Relaxed structures from a DFT study of a Ga vacancy near the interface of Al2O3 on GaN(0001)

They can include metastable forms and reference structures, such as a clean host or a free molecule. Learned potentials proposed many of the starting structures, and made any amorphous part.

A periodic cell (Al52Ga74H4N75O79, charge +4, net moment 1 μB), relaxed in r2SCAN:
284
Lattice="11.4785 0 0 -0.4415 11.47 0 -0.3313 -0.3754 23.6772" pbc="T T T"
N 0.785 10.08 0.041
N 8.728 2.436 0.1
N 2.512 3.986 0.056
N 10.94 4.77 0.101
N 0.316 1.673 0.187
N 4.716 6.249 0.179
N 1.656 7.05 0.245
N 6.948 8.549 0.174
N 3.902 9.354 0.202
N 6.526 0.145 0.261
N 10.028 7.838 0.317
N 9.139 10.862 0.305
Ga 7.313 3.643 0.643
N 7.833 5.488 0.618
Ga 5.135 1.451 0.656
Ga 2.143 2.177 0.671
Ga 10.463 2.995 0.749
Ga 4.29 4.437 0.72
Ga 2.534 10.615 0.729
Ga 8.29 0.707 0.847
Ga 1.221 5.221 0.767
Ga 9.66 6.021 0.808
Ga 6.459 6.803 0.787
Ga 3.444 7.568 0.797
Ga 0.337 8.362 0.824
Ga 10.955 11.322 0.787
Ga 8.657 9.07 0.916
Ga 5.655 9.808 0.859
N 5.171 1.392 2.67
N 2.095 2.176 2.661
N 10.489 2.958 2.72
N 7.363 3.606 2.724
N 4.291 4.447 2.697
N 1.22 5.245 2.732
Ga 7.824 5.444 2.7
N 3.408 7.551 2.746
N 2.535 10.598 2.71
N 10.937 11.354 2.743
N 8.281 0.657 2.789
N 9.651 6.011 2.829
N 6.461 6.775 2.816
N 0.339 8.324 2.773
N 5.666 9.797 2.837
N 8.681 9.049 2.875
Ga 3.412 0.911 3.319
Ga 0.343 1.678 3.337
Ga 5.603 3.166 3.302
Ga 2.53 3.946 3.325
Ga 4.708 6.234 3.318
Ga 6.502 0.152 3.365
Ga 8.734 2.44 3.358
Ga 10.95 4.72 3.373
Ga 1.653 7.029 3.367
Ga 10.061 7.8 3.387
Ga 3.855 9.336 3.363
Ga 0.791 10.105 3.383
Ga 9.171 10.86 3.382
Ga 6.94 8.477 3.483
N 4.488 6.204 5.236
N 6.527 0.141 5.335
N 3.409 0.926 5.294
N 0.331 1.692 5.309
N 8.756 2.455 5.331
N 5.614 3.193 5.284
N 2.523 3.952 5.303
N 10.948 4.73 5.346
N 1.64 7.038 5.337
N 3.868 9.355 5.333
N 0.783 10.121 5.34
N 9.179 10.869 5.347
N 10.076 7.839 5.354
N 6.945 8.395 5.59
Ga 4.287 4.44 5.928
Ga -0.078 -0.071 6.002
Ga 8.291 0.634 5.988
Ga 5.147 1.386 5.956
Ga 2.087 2.179 5.973
Ga 10.523 2.949 6.007
Ga 7.313 3.418 6.017
Ga 1.274 5.247 5.991
Ga 3.392 7.604 5.955
Ga 0.394 8.367 6
Ga 5.575 9.884 6.041
Ga 2.534 10.637 5.982
Ga 9.944 6.126 6.07
Ga 8.851 9.135 6.057
N 6.964 7.167 6.22
N 6.806 7.098 7.496
N 8.293 0.703 7.928
N 5.172 1.485 7.891
N 2.099 2.212 7.928
N 10.53 2.973 7.948
N 7.406 3.782 7.859
N 4.313 4.52 7.854
N 9.637 6.053 7.919
N 3.42 7.62 7.891
N 0.352 8.341 7.944
N 5.603 9.96 7.949
N 2.53 10.649 7.924
N -0.063 -0.068 7.95
N 1.227 5.281 7.955
N 8.81 9.155 7.96
Ga 5.614 3.251 8.532
Ga 7.883 5.537 8.496
Ga 4.549 6.264 8.524
Ga 7.006 8.814 8.547
Ga 6.507 0.273 8.602
Ga 3.417 0.948 8.604
Ga 8.771 2.469 8.57
Ga 2.545 3.969 8.566
Ga 10.936 4.744 8.623
Ga 1.649 7.081 8.607
Ga 10.09 7.843 8.648
Ga 3.847 9.41 8.588
Ga 0.795 10.116 8.645
Ga 9.227 10.953 8.632
Ga 0.364 1.683 8.658
N 5.645 3.279 10.422
N 7.813 5.584 10.428
N 4.811 6.353 10.368
N 6.999 8.704 10.432
N 6.498 0.284 10.526
N 3.406 0.947 10.539
N 8.748 2.494 10.475
N 2.615 4.001 10.502
N 3.858 9.404 10.498
N 0.355 1.66 10.629
N 10.886 4.77 10.561
N 1.711 7.053 10.561
N 10.082 7.784 10.558
N 0.804 10.043 10.589
N 9.223 10.927 10.555
Ga 7.401 3.76 11.046
Ga 1.24 5.241 11.032
Ga 4.391 4.569 11.085
Ga 6.533 6.91 11.063
Ga 3.494 7.626 11.109
Ga 8.788 9.148 11.128
Ga 5.633 9.958 11.092
Ga 8.285 0.713 11.21
Ga 5.149 1.542 11.187
Ga 2.134 2.231 11.225
Ga 10.488 2.949 11.171
Ga 2.537 10.639 11.236
Ga -0.057 -0.17 11.342
Ga 9.546 6.049 11.28
Ga 0.356 8.268 11.296
H 8.327 0.685 12.738
O 7.327 3.4 12.847
O 1.13 5.047 12.84
O 6.613 7.41 12.81
O 4.775 1.979 12.928
O 4.811 4.813 12.887
O 3.914 7.505 12.876
O 9.089 8.98 12.931
O 5.348 10.008 12.889
O 1.829 2.466 13.039
O 10.4 3.013 13.073
O 9.038 6.134 13.101
O -0.234 10.724 13.11
O 2.564 10.835 13.096
O 0.243 7.862 13.162
Al 5.612 3.326 13.737
Al 8.163 7.682 13.679
Al 0.511 3.613 13.805
Al 5.321 8.392 13.823
Al 8.721 2.893 13.882
Al 4.05 6.07 13.922
Al 0.864 6.396 13.956
Al 4.164 10.892 13.961
Al 10.585 9.215 14.103
Al 1.146 11.144 14.34
Al 2.845 2.399 14.515
O 8.668 1.324 14.754
O -0.268 5.224 14.805
O 2.459 6.208 14.757
O 6.98 8.627 14.846
O 4.114 3.622 14.949
Al 9.362 5.731 14.899
O 5.539 0.484 14.999
O 5.112 6.866 15.049
O 4.264 9.418 14.977
O 9.66 7.623 15.076
O 3.058 0.738 15.202
O 0.436 0.785 15.209
O 6.673 2.966 15.182
O 8.985 4.021 15.156
O 0.719 9.612 15.232
O 9.454 10.253 15.233
Al 10.161 0.511 15.392
O 1.373 3.154 15.356
Al 7.034 1.167 15.588
O 7.553 5.953 15.628
Al 7.965 9.65 15.946
Al 6.522 7.323 16.129
Al 7.464 4.222 16.234
Al 4.511 0.846 16.495
Al 2.446 6.519 16.502
Al -0.104 5.088 16.609
O 7.245 11.094 16.561
Al 0.634 2.005 16.652
Al 4.291 3.969 16.677
Al 4.095 9.17 16.671
O 10.333 1.486 16.848
O 0.748 6.576 16.819
O 9.767 5.823 16.921
O 2.621 8.229 16.861
Al 0.984 9.061 16.888
Al 9.632 7.614 17.003
O 7.981 8.269 17.073
O 6.149 1.456 17.201
O 3.797 2.374 17.25
O 5.886 4.529 17.26
O 3.196 5.208 17.413
O 5.347 8.056 17.356
O 10.766 8.907 17.429
O 0.064 3.607 17.521
O 3.989 10.764 17.466
O 8.494 3.817 17.73
Al 9.498 2.434 18.037
Al 7.116 0.354 18.081
O 1.524 1.424 18.153
O 1.55 9.843 18.479
Al 9.087 5.363 18.603
O 8.466 1.164 18.774
Al 3.237 2.297 18.926
Al 5.835 4.627 19.041
O 9.686 7.193 18.979
Al 5.076 7.674 19.066
Al 10.279 9.33 19.096
Al 1.532 -0.031 19.209
O 5.903 10.768 19.262
O -0.635 11.042 19.293
Al 0.293 3.466 19.381
O 2.128 3.673 19.399
Al 2.912 5.32 19.376
O 4.647 6 19.407
O 3.747 8.8 19.448
O 8.687 10.111 19.392
Al 4.089 10.644 19.367
O 10.52 2.213 19.502
O 10.66 4.944 19.491
O 7.479 5.238 19.535
O 1.642 6.632 19.451
O 3.392 0.596 19.607
O 4.804 3.29 19.646
Al 9.85 0.497 19.689
Al 1.934 8.438 19.653
Al -0.223 6.669 19.823
Al 7.112 9.666 19.877
O 6.507 8.061 19.963
O 0.09 8.507 20.086
O 1.571 -0.295 21.14
O 6.713 2.07 21.325
O 0.507 3.609 21.317
O 3.058 5.131 21.307
Al 7.589 5.136 21.306
O 3.976 10.614 21.339
O 9.313 0.621 21.43
Al 5.225 2.933 21.497
O 2.026 8.629 21.483
O 3.414 2.279 21.553
O 8.88 3.902 21.596
O 5.865 4.775 21.614
O 10.761 6.325 21.572
Al 3.161 0.449 21.656
O 7.236 9.723 21.658
Al 2.224 3.629 21.818
O 7.983 6.821 21.798
O 4.824 7.626 21.768
O 10.009 9.238 21.776
Al 0.463 9.575 21.755
Al 8.321 2.115 21.881
Al 10.578 4.524 21.872
Al 6.612 8.044 21.895
Al 4.487 5.881 21.984
Al 3.656 8.994 22.004
Al 8.754 10.46 22.148
Al 9.601 7.512 22.159
H -0.04 1.273 22.842
H 6.225 -0.29 22.916
H 1.321 6.71 22.901
N 3.076 0.496 23.648
N 5.239 2.834 23.646

A periodic cell (Al52Ga74H4N75O79, charge +4, net moment 1 μB), relaxed in r2SCAN:
284
Lattice="11.4785 0 0 -0.4415 11.47 0 -0.3313 -0.3754 23.6772" pbc="T T T"
N 0.802 10.095 0.038
N 8.746 2.463 0.1
N 2.543 4.01 0.078
N 10.966 4.787 0.1
N 6.543 0.186 0.229
N 0.339 1.697 0.185
N 4.744 6.271 0.195
N 6.969 8.577 0.159
N 3.906 9.355 0.201
N 1.698 7.069 0.277
N 10.061 7.852 0.296
N 9.162 10.896 0.281
N 7.857 5.512 0.615
Ga 5.148 1.48 0.654
Ga 2.164 2.197 0.678
Ga 10.482 3.015 0.749
Ga 7.331 3.67 0.65
Ga 2.55 10.629 0.728
Ga 8.308 0.73 0.835
Ga 4.316 4.475 0.758
Ga 1.242 5.241 0.777
Ga 9.685 6.041 0.798
Ga 6.49 6.834 0.787
Ga 3.488 7.575 0.849
Ga 0.364 8.376 0.825
Ga 5.664 9.851 0.813
Ga 10.976 11.345 0.777
Ga 8.695 9.1 0.875
N 5.176 1.431 2.665
N 2.118 2.205 2.667
N 10.505 2.976 2.719
N 7.379 3.643 2.735
N 1.242 5.263 2.741
Ga 7.859 5.479 2.7
N 2.551 10.611 2.709
N 10.966 11.378 2.733
N 8.297 0.682 2.777
N 4.327 4.509 2.764
N 9.685 6.031 2.816
N 6.518 6.834 2.812
N 3.477 7.537 2.827
N 0.379 8.331 2.776
N 8.744 9.091 2.808
N 5.654 9.861 2.764
Ga 6.51 0.19 3.344
Ga 3.424 0.927 3.318
Ga 0.361 1.699 3.336
Ga 5.622 3.188 3.318
Ga 2.553 3.974 3.332
Ga 8.746 2.463 3.356
Ga 10.97 4.736 3.374
Ga 4.822 6.266 3.413
Ga 1.689 7.038 3.389
Ga 10.084 7.822 3.37
Ga 6.974 8.588 3.392
Ga 3.88 9.359 3.365
Ga 0.807 10.118 3.382
Ga 9.197 10.887 3.372
N 6.514 0.201 5.316
N 3.398 0.929 5.293
N 0.335 1.702 5.308
N 8.752 2.471 5.33
N 5.601 3.2 5.297
N 2.533 3.98 5.309
N 10.956 4.732 5.346
N 10.087 7.837 5.339
N 7.034 8.837 5.303
N 3.866 9.353 5.335
N 0.786 10.116 5.338
N 9.205 10.891 5.338
N 1.701 7.031 5.357
N 4.925 6.292 5.525
Ga -0.074 -0.071 5.992
Ga 8.294 0.635 5.966
Ga 5.133 1.394 5.953
Ga 2.081 2.184 5.976
Ga 10.517 2.95 6.006
Ga 7.305 3.423 6.028
Ga 4.262 4.39 5.983
Ga 1.268 5.255 6.011
Ga 3.423 7.616 6.024
Ga 0.403 8.358 5.998
Ga 8.797 9.117 5.994
Ga 5.592 9.907 5.971
Ga 2.531 10.633 5.981
Ga 9.94 6.128 6.054
N 6.173 6.248 6.149
N 6.257 6.447 7.405
N -0.083 -0.094 7.944
N 8.272 0.657 7.916
N 5.139 1.452 7.891
N 2.064 2.189 7.93
N 10.498 2.947 7.948
N 7.383 3.705 7.886
N 4.24 4.468 7.886
N 9.571 6.032 7.893
N 3.349 7.605 7.937
N 0.308 8.317 7.94
N 8.761 9.096 7.927
N 5.582 9.899 7.907
N 2.508 10.63 7.924
N 1.178 5.263 7.967
Ga 5.573 3.219 8.544
Ga 7.831 5.482 8.479
Ga 4.584 6.271 8.492
Ga 6.478 0.255 8.586
Ga 3.384 0.927 8.605
Ga 8.745 2.423 8.575
Ga 2.499 3.949 8.581
Ga 10.888 4.722 8.619
Ga 1.61 7.062 8.621
Ga 10.051 7.81 8.636
Ga 7.026 8.945 8.608
Ga 3.815 9.381 8.59
Ga 0.771 10.087 8.64
Ga 9.216 10.923 8.615
Ga 0.335 1.661 8.657
N 5.61 3.255 10.433
N 7.775 5.56 10.417
N 4.77 6.33 10.369
N 6.968 8.688 10.447
N 6.466 0.258 10.51
N 3.376 0.925 10.54
N 8.722 2.458 10.482
N 2.576 3.977 10.512
N 10.049 7.758 10.549
N 3.83 9.383 10.499
N 9.197 10.896 10.54
N 0.324 1.636 10.628
N 10.846 4.749 10.558
N 1.675 7.031 10.572
N 0.775 10.019 10.585
Ga 7.372 3.731 11.039
Ga 1.202 5.22 11.033
Ga 4.354 4.558 11.081
Ga 6.485 6.875 11.065
Ga 3.466 7.596 11.104
Ga 8.776 9.123 11.138
Ga 5.586 9.947 11.109
Ga 8.255 0.679 11.209
Ga 5.116 1.521 11.19
Ga 2.103 2.208 11.223
Ga 10.46 2.926 11.174
Ga 2.507 10.615 11.234
Ga 9.507 6.026 11.276
Ga 0.326 8.244 11.295
Ga -0.523 11.278 11.337
H 8.281 0.612 12.736
O 7.313 3.381 12.843
O 1.111 5.027 12.842
O 6.586 7.412 12.803
O 4.755 1.952 12.941
O 4.793 4.798 12.887
O 3.892 7.506 12.877
O 9.067 8.964 12.935
O 5.314 10.02 12.9
O 1.813 2.44 13.038
O 10.387 3.001 13.077
O 9.013 6.125 13.101
O -0.261 10.707 13.107
O 2.535 10.819 13.089
O 0.22 7.843 13.161
Al 5.6 3.311 13.736
Al 8.133 7.669 13.68
Al 0.505 3.593 13.807
Al 5.29 8.402 13.828
Al 8.707 2.893 13.888
Al 4.042 6.068 13.915
Al 0.855 6.382 13.952
Al 4.125 10.918 13.98
Al 10.567 9.193 14.107
Al 1.128 11.118 14.328
Al 2.852 2.374 14.498
O 8.671 1.318 14.745
O -0.274 5.217 14.811
O 2.449 6.197 14.753
O 6.963 8.628 14.844
O 4.114 3.598 14.949
Al 9.357 5.732 14.9
O 5.552 0.479 15.008
O 5.095 6.868 15.049
O 4.239 9.428 14.983
O 9.651 7.621 15.076
O 3.083 0.709 15.182
O 0.443 0.766 15.214
O 6.678 2.963 15.176
O 8.979 4.024 15.156
O 0.707 9.589 15.225
O 9.445 10.247 15.231
O 1.382 3.132 15.35
Al 10.163 0.504 15.389
Al 7.043 1.165 15.59
O 7.544 5.956 15.62
Al 7.954 9.649 15.943
Al 6.51 7.323 16.126
Al 7.46 4.224 16.232
Al 4.527 0.846 16.502
Al 2.446 6.518 16.497
Al 0.64 2.001 16.649
Al -0.108 5.097 16.614
O 7.252 11.098 16.567
Al 4.288 3.965 16.672
Al 4.089 9.176 16.678
O 10.337 1.491 16.838
O 0.747 6.584 16.82
O 9.761 5.828 16.919
O 2.62 8.226 16.865
Al 0.979 9.048 16.884
Al 9.623 7.619 17.007
O 7.972 8.269 17.071
O 6.16 1.464 17.205
O 3.803 2.369 17.251
O 5.885 4.528 17.254
O 3.198 5.207 17.406
O 5.344 8.061 17.354
O 10.759 8.911 17.427
O 0.069 3.61 17.513
O 3.996 10.769 17.475
O 8.495 3.824 17.728
Al 9.511 2.447 18.029
Al 7.128 0.365 18.085
O 1.531 1.428 18.152
O 1.551 9.846 18.47
Al 9.091 5.367 18.604
O 8.477 1.18 18.77
Al 3.247 2.303 18.927
Al 5.841 4.633 19.035
O 9.687 7.191 18.978
Al 5.081 7.681 19.065
Al 10.289 9.345 19.095
Al 1.543 -0.026 19.206
O 5.913 10.781 19.266
O -0.625 11.053 19.295
Al 0.308 3.473 19.377
O 2.141 3.681 19.393
Al 2.923 5.326 19.375
O 4.654 6.005 19.397
O 1.654 6.636 19.446
O 3.753 8.808 19.448
O 8.696 10.124 19.382
Al 4.1 10.651 19.373
O 10.534 2.225 19.495
O 10.674 4.948 19.481
O 7.483 5.242 19.534
O 3.402 0.604 19.613
O 4.814 3.298 19.648
Al 1.94 8.443 19.646
Al 9.861 0.514 19.683
Al -0.212 6.674 19.813
Al 7.124 9.673 19.867
O 6.514 8.07 19.957
O 0.098 8.51 20.074
O 1.582 -0.287 21.139
O 6.721 2.088 21.339
O 0.528 3.618 21.32
O 3.074 5.14 21.313
Al 7.6 5.15 21.305
O 3.981 10.617 21.343
O 9.323 0.643 21.42
Al 5.234 2.954 21.501
O 2.029 8.631 21.477
O 3.427 2.292 21.561
O 8.897 3.919 21.593
O 5.876 4.791 21.62
O 10.782 6.332 21.561
O 7.254 9.735 21.645
Al 3.172 0.459 21.657
Al 2.242 3.643 21.837
O 8.001 6.835 21.788
O 4.835 7.634 21.765
O 10.024 9.254 21.762
Al 0.474 9.585 21.753
Al 8.334 2.136 21.881
Al 10.598 4.536 21.872
Al 6.627 8.057 21.886
Al 4.499 5.894 21.999
Al 3.657 8.993 22.004
Al 9.623 7.523 22.141
Al 8.769 10.48 22.129
H -0.014 1.301 22.84
H 6.243 -0.224 22.883
H 1.392 6.737 22.933
N 3.091 0.511 23.65
N 5.251 2.867 23.667

A periodic cell (Al52Ga74H4N75O79, charge +2, net moment 1 μB), relaxed in r2SCAN:
284
Lattice="11.4785 0 0 -0.4415 11.47 0 -0.3313 -0.3754 23.6772" pbc="T T T"
N 5.568 3.233 0.017
N 0.771 10.085 0.045
N 8.7 2.457 0.138
N 2.491 3.998 0.076
N 10.907 4.788 0.134
N 7.819 5.5 0.084
N 0.3 1.681 0.193
N 4.709 6.251 0.178
N 6.932 8.532 0.19
N 3.888 9.354 0.215
N 6.512 0.15 0.272
N 1.653 7.057 0.257
N 10.007 7.828 0.329
N 9.119 10.877 0.312
Ga 5.135 1.473 0.676
Ga 2.129 2.183 0.682
Ga 7.322 3.743 0.691
Ga 4.272 4.457 0.745
Ga 2.522 10.621 0.739
Ga 10.443 3.006 0.768
Ga 1.186 5.234 0.783
Ga 9.532 6 0.821
Ga 6.495 6.733 0.783
Ga 3.45 7.558 0.816
Ga 0.315 8.357 0.825
Ga 10.938 11.329 0.795
Ga 8.272 0.729 0.867
Ga 8.645 9.075 0.915
Ga 5.65 9.805 0.86
N 5.175 1.426 2.684
N 2.079 2.178 2.664
N 10.47 2.969 2.728
N 7.37 3.769 2.744
N 4.254 4.468 2.727
N 1.176 5.255 2.734
N 2.529 10.611 2.714
N 10.923 11.362 2.747
N 8.264 0.701 2.804
N 9.545 6.024 2.81
N 6.412 6.757 2.792
N 3.394 7.545 2.769
N 0.326 8.334 2.766
N 5.652 9.811 2.831
N 8.665 9.071 2.869
Ga 3.412 0.928 3.332
Ga 5.608 3.208 3.321
Ga 2.486 3.952 3.336
Ga 6.494 0.167 3.378
Ga 0.322 1.689 3.35
Ga 8.699 2.501 3.38
Ga 10.897 4.744 3.378
Ga 7.763 5.556 3.381
Ga 4.651 6.229 3.437
Ga 1.622 7.031 3.373
Ga 10.048 7.812 3.393
Ga 6.922 8.479 3.443
Ga 3.844 9.339 3.361
Ga 0.78 10.113 3.393
Ga 9.15 10.884 3.399
N 6.522 0.12 5.335
N 3.429 0.923 5.296
N 0.323 1.698 5.314
N 8.689 2.545 5.344
N 5.616 3.273 5.286
N 2.492 3.969 5.295
N 10.888 4.759 5.338
N 1.645 7.021 5.321
N 10.112 7.834 5.346
N 3.885 9.281 5.314
N 0.796 10.116 5.34
N 9.161 10.886 5.354
N 7.708 5.854 5.509
N 7.033 8.243 5.521
Ga 4.259 4.585 5.827
Ga 5.179 1.446 5.942
Ga 3.447 7.46 5.869
Ga -0.079 -0.076 5.996
Ga 8.275 0.705 5.973
Ga 2.096 2.186 5.968
Ga 10.49 2.969 5.989
Ga 7.337 3.796 5.99
Ga 1.197 5.248 5.973
Ga 9.679 6.094 6.009
Ga 0.396 8.34 5.995
Ga 8.847 9.102 6.016
Ga 5.604 9.812 5.996
Ga 2.559 10.613 5.968
N 6.954 6.93 6.115
N 6.711 6.867 7.535
N 4.348 4.539 7.781
N 3.477 7.567 7.821
N -0.039 -0.082 7.945
N 8.317 0.684 7.914
N 5.199 1.462 7.877
N 2.126 2.209 7.922
N 10.541 2.961 7.939
N 7.437 3.763 7.901
N 1.243 5.264 7.935
N 9.674 6.047 7.927
N 0.4 8.324 7.938
N 8.839 9.115 7.934
N 5.664 9.884 7.903
N 2.568 10.63 7.907
Ga 4.802 6.304 8.373
Ga 8.767 2.46 8.549
Ga 5.647 3.248 8.477
Ga 2.599 3.99 8.515
Ga 7.931 5.52 8.522
Ga 7.052 8.684 8.477
Ga 3.885 9.36 8.522
Ga 6.536 0.226 8.554
Ga 3.446 0.937 8.579
Ga 0.381 1.683 8.637
Ga 10.951 4.744 8.595
Ga 1.718 7.051 8.559
Ga 10.134 7.807 8.619
Ga 0.827 10.098 8.622
Ga 9.238 10.919 8.598
N 4.868 6.343 10.291
N 5.663 3.267 10.389
N 7.032 8.665 10.389
N 3.884 9.379 10.448
N 6.517 0.255 10.486
N 3.428 0.934 10.524
N 8.768 2.466 10.473
N 2.644 3.996 10.471
N 7.851 5.559 10.46
N 1.747 7.036 10.531
N 10.118 7.766 10.547
N 9.249 10.905 10.53
N 0.38 1.652 10.621
N 10.911 4.753 10.55
N 0.835 10.032 10.575
Ga 7.419 3.736 11.029
Ga 4.423 4.58 11.023
Ga 1.264 5.227 11.003
Ga 6.561 6.883 11.049
Ga 3.544 7.586 11.042
Ga 5.663 9.925 11.035
Ga 8.817 9.123 11.091
Ga 8.303 0.683 11.182
Ga 5.177 1.533 11.152
Ga 2.162 2.231 11.205
Ga 10.505 2.937 11.151
Ga 2.572 10.622 11.209
Ga 9.577 6.033 11.276
Ga 0.393 8.25 11.264
Ga -0.473 11.289 11.311
H 8.315 0.628 12.712
O 7.341 3.402 12.848
O 1.12 5.052 12.826
O 6.633 7.403 12.796
O 3.934 7.485 12.832
O 5.367 9.986 12.845
O 4.83 1.957 12.91
O 4.805 4.798 12.857
O 9.104 8.98 12.911
O 1.856 2.485 13.032
O 10.408 3.017 13.071
O 9.058 6.133 13.111
O -0.216 10.731 13.094
O 2.588 10.84 13.084
O 0.255 7.87 13.153
Al 5.622 3.329 13.717
Al 8.181 7.685 13.662
Al 0.515 3.618 13.79
Al 5.331 8.373 13.787
Al 8.735 2.911 13.88
Al 4.049 6.057 13.894
Al 0.857 6.397 13.942
Al 4.202 10.88 13.915
Al 10.597 9.228 14.076
Al 1.156 11.16 14.326
Al 2.84 2.428 14.53
O 8.658 1.336 14.737
O 2.457 6.216 14.739
O -0.273 5.237 14.815
O 6.986 8.624 14.832
Al 9.354 5.735 14.908
O 4.281 9.412 14.947
O 5.535 0.476 14.989
O 4.123 3.643 14.957
O 5.113 6.857 15.024
O 9.652 7.627 15.084
O 0.426 0.797 15.191
O 3.041 0.768 15.207
O 6.658 2.986 15.197
O 8.986 4.022 15.177
O 0.718 9.631 15.23
O 9.452 10.261 15.211
Al 10.152 0.521 15.376
O 1.363 3.166 15.351
Al 7.025 1.179 15.575
O 7.545 5.949 15.64
Al 7.967 9.651 15.931
Al 6.514 7.325 16.115
Al 7.461 4.23 16.272
Al 4.498 0.85 16.48
Al 2.44 6.519 16.486
O 7.25 11.099 16.548
Al 0.624 2.009 16.642
Al -0.132 5.101 16.628
Al 4.088 9.174 16.642
Al 4.33 3.985 16.701
O 10.32 1.496 16.833
O 0.747 6.575 16.826
O 2.611 8.236 16.833
Al 0.972 9.067 16.884
O 9.746 5.831 16.96
Al 9.617 7.615 17.015
O 7.97 8.28 17.07
O 6.143 1.451 17.188
O 3.802 2.386 17.246
O 5.909 4.54 17.341
O 5.331 8.054 17.337
O 3.204 5.222 17.404
O 10.754 8.911 17.433
O 3.975 10.765 17.447
O 0.044 3.606 17.52
O 8.487 3.832 17.768
Al 9.509 2.451 18.039
Al 7.121 0.362 18.068
O 1.518 1.412 18.127
O 1.539 9.846 18.475
Al 9.043 5.368 18.696
O 8.469 1.174 18.766
Al 3.25 2.312 18.926
O 9.678 7.226 19.006
Al 5.059 7.679 19.053
Al 10.253 9.316 19.11
Al 1.516 -0.025 19.202
Al 5.868 4.637 19.165
O 5.888 10.794 19.251
O -0.65 11.036 19.298
Al 0.285 3.483 19.39
O 2.118 3.679 19.378
Al 2.902 5.327 19.372
O 4.627 6.012 19.419
O 1.634 6.646 19.449
O 3.731 8.81 19.431
O 8.666 10.121 19.401
Al 4.074 10.651 19.355
O 10.534 2.209 19.498
O 10.669 4.963 19.488
O 3.382 0.605 19.604
Al 9.841 0.506 19.698
O 4.786 3.272 19.653
O 7.504 5.206 19.705
Al 1.924 8.448 19.658
Al -0.23 6.678 19.841
Al 7.087 9.691 19.888
O 6.472 8.096 19.954
O 0.085 8.519 20.099
O 1.561 -0.285 21.139
O 0.501 3.62 21.326
O 3.011 5.147 21.307
O 3.961 10.618 21.338
O 9.299 0.632 21.438
O 6.693 2.068 21.366
Al 5.205 2.936 21.521
O 2.02 8.642 21.486
O 3.395 2.288 21.573
O 8.916 3.854 21.604
O 5.774 4.76 21.558
Al 7.564 5.127 21.635
O 10.755 6.328 21.586
Al 3.15 0.456 21.666
O 7.204 9.753 21.666
Al 2.208 3.641 21.848
O 7.988 6.91 21.753
O 4.808 7.636 21.772
O 9.998 9.258 21.782
Al 0.451 9.587 21.762
Al 8.307 2.127 21.916
Al 10.569 4.521 21.91
Al 6.601 8.061 21.9
Al 4.448 5.891 21.984
Al 3.645 9.002 22.021
Al 9.593 7.526 22.169
Al 8.733 10.472 22.159
H -0.059 1.284 22.848
H 6.217 -0.274 22.928
H 1.326 6.714 22.913
N 3.071 0.503 23.657
